Relaxed structures: R-3m SnSb2Te4(0001) on Pnma Ca2Ge(100)

8 cells of SnSb2Te4(0001) on 3 of Ca2Ge(100), with [1-210] along [001]; the film is strained by +3.8% and −3.6% in the plane and +0.1% along its normal. The learned potential PET-MAD placed the film on the substrate, for up to three pairs of terminations. DFT then relaxed up to 6 Å on each side of the interface, with the rest of the substrate held and the rest of the film rigid, and the same atoms of each slab alone.

The strained slab of R-3m SnSb2Te4(0001) alone (32 Sb, 16 Sn and 64 Te atoms), relaxed in r2SCAN+rVV10:
112
Lattice="0 8.9986 0 -14.4684 0 0 0 0 38.4" pbc="T T F"
Te -8.268 1.126 6.63
Te -1.034 1.126 6.63
Te -11.885 3.376 6.63
Te -4.651 3.376 6.63
Te -8.268 5.625 6.63
Te -1.034 5.625 6.63
Te -11.885 7.875 6.63
Te -4.651 7.875 6.63
Sb -10.711 1.126 8.288
Sb -3.477 1.126 8.288
Sb -14.328 3.376 8.288
Sb -7.094 3.376 8.288
Sb -10.711 5.625 8.288
Sb -3.477 5.625 8.288
Sb -14.328 7.875 8.288
Sb -7.094 7.875 8.288
Te -13.235 1.126 10.251
Te -6.001 1.126 10.251
Te -9.618 3.376 10.251
Te -2.384 3.376 10.251
Te -13.235 5.625 10.251
Te -6.001 5.625 10.251
Te -9.618 7.875 10.251
Te -2.384 7.875 10.251
Sn -8.499 1.125 12.142
Sn -1.265 1.125 12.142
Sn -12.117 3.375 12.142
Sn -4.882 3.375 12.142
Sn -8.499 5.625 12.142
Sn -1.265 5.625 12.142
Sn -12.117 7.874 12.142
Sn -4.882 7.874 12.142
Te -10.929 1.125 14.024
Te -3.695 1.125 14.024
Te -7.312 3.375 14.024
Te -0.078 3.375 14.024
Te -10.929 5.625 14.024
Te -3.695 5.625 14.024
Te -7.312 7.874 14.024
Te -0.078 7.874 14.024
Sb -13.366 1.122 16.002
Sb -6.131 1.122 16.002
Sb -9.748 3.372 16.002
Sb -2.514 3.372 16.002
Sb -13.366 5.622 16.002
Sb -6.131 5.622 16.002
Sb -9.748 7.871 16.002
Sb -2.514 7.871 16.002
Te -8.583 1.123 17.651
Te -1.349 1.123 17.651
Te -12.2 3.373 17.651
Te -4.966 3.373 17.651
Te -8.583 5.622 17.651
Te -1.349 5.622 17.651
Te -12.2 7.872 17.651
Te -4.966 7.872 17.651
Te -10.82 1.121 20.744
Te -3.585 1.121 20.744
Te -14.437 3.371 20.744
Te -7.202 3.371 20.744
Te -10.82 5.62 20.744
Te -3.585 5.62 20.744
Te -14.437 7.87 20.744
Te -7.202 7.87 20.744
Sb -13.277 1.129 22.395
Sb -6.043 1.129 22.395
Sb -9.66 3.378 22.395
Sb -2.426 3.378 22.395
Sb -13.277 5.628 22.395
Sb -6.043 5.628 22.395
Sb -9.66 7.878 22.395
Sb -2.426 7.878 22.395
Te -8.475 1.123 24.374
Te -1.24 1.123 24.374
Te -12.092 3.373 24.374
Te -4.857 3.373 24.374
Te -8.475 5.623 24.374
Te -1.24 5.623 24.374
Te -12.092 7.872 24.374
Te -4.857 7.872 24.374
Sn -10.911 1.125 26.254
Sn -3.677 1.125 26.254
Sn -7.294 3.375 26.254
Sn -0.06 3.375 26.254
Sn -10.911 5.625 26.254
Sn -3.677 5.625 26.254
Sn -7.294 7.874 26.254
Sn -0.06 7.874 26.254
Te -13.423 1.125 28.124
Te -6.189 1.125 28.124
Te -9.806 3.374 28.124
Te -2.572 3.374 28.124
Te -13.423 5.624 28.124
Te -6.189 5.624 28.124
Te -9.806 7.874 28.124
Te -2.572 7.874 28.124
Sb -8.68 1.127 30.104
Sb -1.446 1.127 30.104
Sb -12.297 3.376 30.104
Sb -5.063 3.376 30.104
Sb -8.68 5.626 30.104
Sb -1.446 5.626 30.104
Sb -12.297 7.876 30.104
Sb -5.063 7.876 30.104
Te -11.153 1.122 31.759
Te -3.919 1.122 31.759
Te -7.536 3.372 31.759
Te -0.302 3.372 31.759
Te -11.153 5.621 31.759
Te -3.919 5.621 31.759
Te -7.536 7.871 31.759
Te -0.302 7.871 31.759
